Relaxed structures from a DFT study of GeH4 adsorbed on amorphous InGaZnO4 with 6.9 OH per nm²

They can include metastable forms and reference structures, such as a clean host or a free molecule. Learned potentials proposed many of the starting structures, and made any amorphous part.

A slab (Ga12GeH18In12O55Zn12), relaxed in r2SCAN+rVV10 with the first 49 atoms held:
110
Lattice="10.829 0 0 0.3179 10.7511 0 0 0 29" pbc="T T F"
H 6.159 1.301 5.038
H 9.985 6.903 5
O 6.706 1.677 5.732
H 1.831 8.44 5.737
O 10.09 6.826 5.95
H 6.772 5.285 6.134
O 8.868 9.608 6.05
O 2.513 8.651 6.381
H 3.297 10.146 6.561
Zn 3.717 7.121 6.902
Zn 6.086 3.032 7.03
O 6.423 4.947 6.963
O 2.601 5.678 7.016
In 7.698 0.346 7.124
Zn 0.766 6.134 7.088
Ga 9.493 8.29 7.071
O 3.888 10.652 7.162
O 5.386 7.717 7.442
O 4.489 2.702 8.114
O 0.259 7.92 8.051
O 1.716 3.176 8.243
Zn 1.709 9.127 8.236
Ga 4.83 9.322 8.173
O 7.258 2.042 8.269
In 2.622 1.39 8.402
H 9.552 5.044 8.396
O 10.501 5.272 8.447
O 8.415 7.617 8.45
O 6.345 10.305 8.376
In 3.377 4.463 8.578
In 6.727 6.307 8.645
O 9.246 10.389 8.787
O 0.994 0.127 8.881
O 3.435 8.629 9.243
In 5.629 1.426 9.6
O 8.09 4.944 9.619
O 4.987 5.459 9.582
Ga 10.218 0.599 9.681
O 9.913 2.411 9.734
Zn 8.079 2.971 9.749
In 10.23 7.105 9.838
In 7.68 9.351 9.783
In 0.573 3.853 9.89
O 3.678 0.929 10.12
O 2.184 5.177 10.183
Zn 4.381 7.154 10.381
O 6.287 7.765 10.385
O 6.467 2.804 10.964
Zn 2.419 8.977 10.968
O 0.565 8.502 10.884
O 6.587 0.078 10.97
O 1.54 2.358 11.111
O 10.398 5.535 11.211
Zn 5.677 4.578 11.289
Ga 8.678 4.974 11.44
O 8.768 8.319 11.444
O 9.962 0.341 11.521
Ga 2.895 1.192 11.863
O 3.299 7.318 11.903
Ga 7.119 7.545 12.082
Ga 10.279 9.335 12.086
O 8.9 3.29 12.196
O 7.182 5.717 12.213
In 2.306 5.431 12.277
O 3.048 10.107 12.324
In 10.752 2.175 12.433
In 6.541 1.264 12.594
O 4.263 4.61 12.656
O 4.45 1.65 12.881
Zn 4.101 8.614 13.148
O 6.003 8.486 13.184
O 1.632 1.337 13.446
O 0.965 4.072 13.518
Ga 4.73 3.243 13.759
O 1.332 6.597 13.831
O 10.81 9.621 13.83
O 6.6 2.937 14.02
Ga 8.407 3.353 14.009
O 7.434 0.039 14.052
Zn 1.895 10.295 14.182
H 1.866 7.283 14.287
O 9.755 2.111 14.433
O 9.121 4.953 14.498
O 8.362 7.933 14.48
Ga 7.013 9.191 14.566
Zn 9.228 0.313 14.733
Ga 0.204 5.364 14.735
O 2.923 8.695 14.736
In 1.481 2.564 15.082
Zn 10.267 8.424 15.245
O 3.603 3.191 15.261
Ga 8.47 6.38 15.489
H 3.413 8.784 15.561
H 3.667 3.966 15.83
O 10.29 6.675 15.944
O 1.414 0.681 16.008
O 6.001 9.109 16.072
O 0.953 4.287 16.176
O 9.966 10.053 16.356
H 0.64 0.429 16.53
H 8.239 3.296 16.535
H 5.958 9.947 16.541
O 7.083 6.03 16.561
H 6.581 6.843 16.706
H 7.148 1.127 16.975
H 0.477 4.341 17.009
H 5.792 3.212 17.073
H 9.308 9.997 17.053
Ge 7.15 2.61 17.352
H 7.509 2.738 18.826

A slab (Ga12GeH18In12O55Zn12), relaxed in r2SCAN+rVV10 with the first 49 atoms held:
110
Lattice="10.829 0 0 0.3179 10.7511 0 0 0 29" pbc="T T F"
H 6.159 1.301 5.038
H 9.985 6.903 5
O 6.706 1.677 5.732
H 1.831 8.44 5.737
O 10.09 6.826 5.95
H 6.772 5.285 6.134
O 8.868 9.608 6.05
O 2.513 8.651 6.381
H 3.297 10.146 6.561
Zn 3.717 7.121 6.902
Zn 6.086 3.032 7.03
O 6.423 4.947 6.963
O 2.601 5.678 7.016
In 7.698 0.346 7.124
Zn 0.766 6.134 7.088
Ga 9.493 8.29 7.071
O 3.888 10.652 7.162
O 5.386 7.717 7.442
O 4.489 2.702 8.114
O 0.259 7.92 8.051
O 1.716 3.176 8.243
Zn 1.709 9.127 8.236
Ga 4.83 9.322 8.173
O 7.258 2.042 8.269
In 2.622 1.39 8.402
H 9.552 5.044 8.396
O 10.501 5.272 8.447
O 8.415 7.617 8.45
O 6.345 10.305 8.376
In 3.377 4.463 8.578
In 6.727 6.307 8.645
O 9.246 10.389 8.787
O 0.994 0.127 8.881
O 3.435 8.629 9.243
In 5.629 1.426 9.6
O 8.09 4.944 9.619
O 4.987 5.459 9.582
Ga 10.218 0.599 9.681
O 9.913 2.411 9.734
Zn 8.079 2.971 9.749
In 10.23 7.105 9.838
In 7.68 9.351 9.783
In 0.573 3.853 9.89
O 3.678 0.929 10.12
O 2.184 5.177 10.183
Zn 4.381 7.154 10.381
O 6.287 7.765 10.385
O 6.467 2.804 10.964
Zn 2.419 8.977 10.968
O 0.565 8.503 10.883
O 6.587 0.078 10.97
O 1.54 2.358 11.111
O 10.398 5.535 11.211
Zn 5.677 4.578 11.289
Ga 8.678 4.974 11.44
O 8.769 8.319 11.443
O 9.962 0.341 11.521
Ga 2.895 1.191 11.863
O 3.299 7.318 11.903
Ga 7.119 7.545 12.082
Ga 10.279 9.335 12.085
O 8.9 3.29 12.196
O 7.182 5.717 12.213
In 2.305 5.431 12.276
O 3.048 10.107 12.324
In 10.752 2.175 12.433
In 6.54 1.264 12.594
O 4.263 4.61 12.656
O 4.449 1.651 12.881
Zn 4.1 8.614 13.147
O 6.003 8.486 13.183
O 1.633 1.337 13.447
O 0.965 4.071 13.518
Ga 4.729 3.243 13.759
O 1.331 6.598 13.829
O 10.81 9.621 13.829
O 6.6 2.936 14.02
Ga 8.406 3.353 14.009
O 7.432 0.039 14.054
Zn 1.895 10.295 14.183
H 1.865 7.283 14.285
O 9.755 2.11 14.433
O 9.121 4.952 14.501
O 8.363 7.933 14.477
Ga 7.012 9.189 14.565
Zn 9.227 0.312 14.733
Ga 0.203 5.364 14.735
O 2.921 8.694 14.735
In 1.482 2.564 15.082
Zn 10.267 8.423 15.243
O 3.603 3.191 15.261
Ga 8.469 6.38 15.488
H 3.412 8.782 15.561
H 3.666 3.967 15.829
O 10.289 6.674 15.944
O 1.413 0.681 16.009
O 5.998 9.099 16.07
O 0.956 4.288 16.176
O 9.967 10.052 16.355
H 0.637 0.428 16.528
H 8.234 3.28 16.545
H 5.957 9.932 16.547
O 7.078 6.033 16.556
H 6.577 6.847 16.698
H 7.121 1.118 16.962
H 0.481 4.344 17.01
H 5.788 3.217 17.086
H 9.31 9.995 17.054
Ge 7.139 2.595 17.356
H 7.5 2.702 18.831

A slab (Ga12GeH18In12O55Zn12), relaxed in r2SCAN+rVV10 with the first 49 atoms held:
110
Lattice="10.829 0 0 0.3179 10.7511 0 0 0 29" pbc="T T F"
H 6.159 1.301 5.038
H 9.985 6.903 5
O 6.706 1.677 5.732
H 1.831 8.44 5.737
O 10.09 6.826 5.95
H 6.772 5.285 6.134
O 8.868 9.608 6.05
O 2.513 8.651 6.381
H 3.297 10.146 6.561
Zn 3.717 7.121 6.902
Zn 6.086 3.032 7.03
O 6.423 4.947 6.963
O 2.601 5.678 7.016
In 7.698 0.346 7.124
Zn 0.766 6.134 7.088
Ga 9.493 8.29 7.071
O 3.888 10.652 7.162
O 5.386 7.717 7.442
O 4.489 2.702 8.114
O 0.259 7.92 8.051
O 1.716 3.176 8.243
Zn 1.709 9.127 8.236
Ga 4.83 9.322 8.173
O 7.258 2.042 8.269
In 2.622 1.39 8.402
H 9.552 5.044 8.396
O 10.501 5.272 8.447
O 8.415 7.617 8.45
O 6.345 10.305 8.376
In 3.377 4.463 8.578
In 6.727 6.307 8.645
O 9.246 10.389 8.787
O 0.994 0.127 8.881
O 3.435 8.629 9.243
In 5.629 1.426 9.6
O 8.09 4.944 9.619
O 4.987 5.459 9.582
Ga 10.218 0.599 9.681
O 9.913 2.411 9.734
Zn 8.079 2.971 9.749
In 10.23 7.105 9.838
In 7.68 9.351 9.783
In 0.573 3.853 9.89
O 3.678 0.929 10.12
O 2.184 5.177 10.183
Zn 4.381 7.154 10.381
O 6.287 7.765 10.385
O 6.467 2.804 10.964
Zn 2.419 8.977 10.968
O 0.565 8.504 10.883
O 6.587 0.077 10.972
O 1.538 2.357 11.113
O 10.399 5.537 11.211
Zn 5.677 4.577 11.29
Ga 8.679 4.976 11.438
O 8.769 8.321 11.442
O 9.962 0.343 11.522
Ga 2.892 1.192 11.862
O 3.298 7.319 11.902
Ga 7.12 7.546 12.084
Ga 10.279 9.338 12.083
O 8.905 3.292 12.194
O 7.183 5.718 12.213
In 2.303 5.432 12.275
O 3.043 10.109 12.325
In 10.752 2.178 12.44
In 6.534 1.259 12.597
O 4.259 4.611 12.653
O 4.443 1.65 12.881
Zn 4.098 8.615 13.147
O 6.001 8.492 13.18
O 1.631 1.339 13.452
O 0.967 4.069 13.519
Ga 4.727 3.245 13.755
O 1.326 6.597 13.828
O 10.806 9.625 13.828
O 6.595 2.945 13.996
Ga 8.399 3.352 14.002
O 7.418 0.045 14.077
Zn 1.891 10.298 14.185
H 1.861 7.282 14.282
O 9.742 2.113 14.441
O 9.121 4.941 14.511
O 8.361 7.924 14.462
Ga 7.013 9.182 14.567
Zn 9.223 0.314 14.738
Ga 0.205 5.358 14.738
O 2.915 8.693 14.733
In 1.499 2.567 15.088
Zn 10.268 8.417 15.233
O 3.621 3.185 15.27
Ga 8.468 6.378 15.483
H 3.397 8.769 15.564
H 3.692 3.954 15.847
O 10.287 6.673 15.94
O 1.415 0.683 16.011
O 6.017 9.064 16.083
O 0.973 4.291 16.179
O 9.964 10.04 16.349
H 0.639 0.437 16.533
H 7.574 3.016 16.45
O 7.071 6.035 16.546
H 5.928 9.899 16.549
H 6.567 6.849 16.682
H 0.459 4.316 16.992
H 9.325 9.981 17.064
H 9.282 4.399 17.637
Ge 8.39 3.168 17.727
H 9.273 1.933 17.895
H 7.46 3.301 18.919

A slab (Ga12GeH18In12O55Zn12), relaxed in r2SCAN+rVV10 with the first 49 atoms held:
110
Lattice="10.829 0 0 0.3179 10.7511 0 0 0 29" pbc="T T F"
H 6.159 1.301 5.038
H 9.985 6.903 5
O 6.706 1.677 5.732
H 1.831 8.44 5.737
O 10.09 6.826 5.95
H 6.772 5.285 6.134
O 8.868 9.608 6.05
O 2.513 8.651 6.381
H 3.297 10.146 6.561
Zn 3.717 7.121 6.902
Zn 6.086 3.032 7.03
O 6.423 4.947 6.963
O 2.601 5.678 7.016
In 7.698 0.346 7.124
Zn 0.766 6.134 7.088
Ga 9.493 8.29 7.071
O 3.888 10.652 7.162
O 5.386 7.717 7.442
O 4.489 2.702 8.114
O 0.259 7.92 8.051
O 1.716 3.176 8.243
Zn 1.709 9.127 8.236
Ga 4.83 9.322 8.173
O 7.258 2.042 8.269
In 2.622 1.39 8.402
H 9.552 5.044 8.396
O 10.501 5.272 8.447
O 8.415 7.617 8.45
O 6.345 10.305 8.376
In 3.377 4.463 8.578
In 6.727 6.307 8.645
O 9.246 10.389 8.787
O 0.994 0.127 8.881
O 3.435 8.629 9.243
In 5.629 1.426 9.6
O 8.09 4.944 9.619
O 4.987 5.459 9.582
Ga 10.218 0.599 9.681
O 9.913 2.411 9.734
Zn 8.079 2.971 9.749
In 10.23 7.105 9.838
In 7.68 9.351 9.783
In 0.573 3.853 9.89
O 3.678 0.929 10.12
O 2.184 5.177 10.183
Zn 4.381 7.154 10.381
O 6.287 7.765 10.385
O 6.467 2.804 10.964
Zn 2.419 8.977 10.968
O 0.565 8.504 10.883
O 6.586 0.077 10.972
O 1.538 2.357 11.113
O 10.4 5.537 11.211
Zn 5.678 4.577 11.29
Ga 8.679 4.975 11.439
O 8.768 8.321 11.443
O 9.962 0.343 11.522
Ga 2.892 1.191 11.862
O 3.299 7.319 11.903
Ga 7.12 7.546 12.084
Ga 10.28 9.338 12.084
O 8.906 3.293 12.195
O 7.184 5.718 12.213
In 2.303 5.432 12.275
O 3.044 10.108 12.325
In 10.752 2.178 12.441
In 6.535 1.258 12.597
O 4.259 4.611 12.654
O 4.444 1.65 12.881
Zn 4.099 8.615 13.147
O 6.003 8.49 13.182
O 1.631 1.339 13.451
O 0.969 4.068 13.519
Ga 4.728 3.244 13.754
O 1.329 6.595 13.83
O 10.806 9.623 13.829
O 6.595 2.944 13.996
Ga 8.4 3.353 14.003
O 7.42 0.043 14.076
Zn 1.891 10.297 14.185
H 1.864 7.281 14.284
O 9.742 2.112 14.442
O 9.123 4.941 14.513
O 8.362 7.924 14.472
Ga 7.014 9.182 14.57
Zn 9.224 0.313 14.738
Ga 0.208 5.357 14.74
O 2.918 8.693 14.734
In 1.502 2.567 15.087
Zn 10.27 8.417 15.236
O 3.624 3.183 15.271
Ga 8.472 6.376 15.489
H 3.401 8.773 15.564
H 3.697 3.952 15.848
O 10.292 6.672 15.943
O 1.42 0.682 16.011
O 6.017 9.072 16.086
O 0.975 4.288 16.18
H 7.557 3.017 16.439
O 9.969 10.041 16.35
H 0.644 0.437 16.534
H 5.926 9.911 16.545
O 7.081 6.026 16.558
H 6.575 6.837 16.7
H 0.461 4.312 16.993
H 9.331 9.984 17.066
H 9.286 4.359 17.641
Ge 8.359 3.154 17.726
H 9.207 1.897 17.911
H 7.418 3.317 18.905
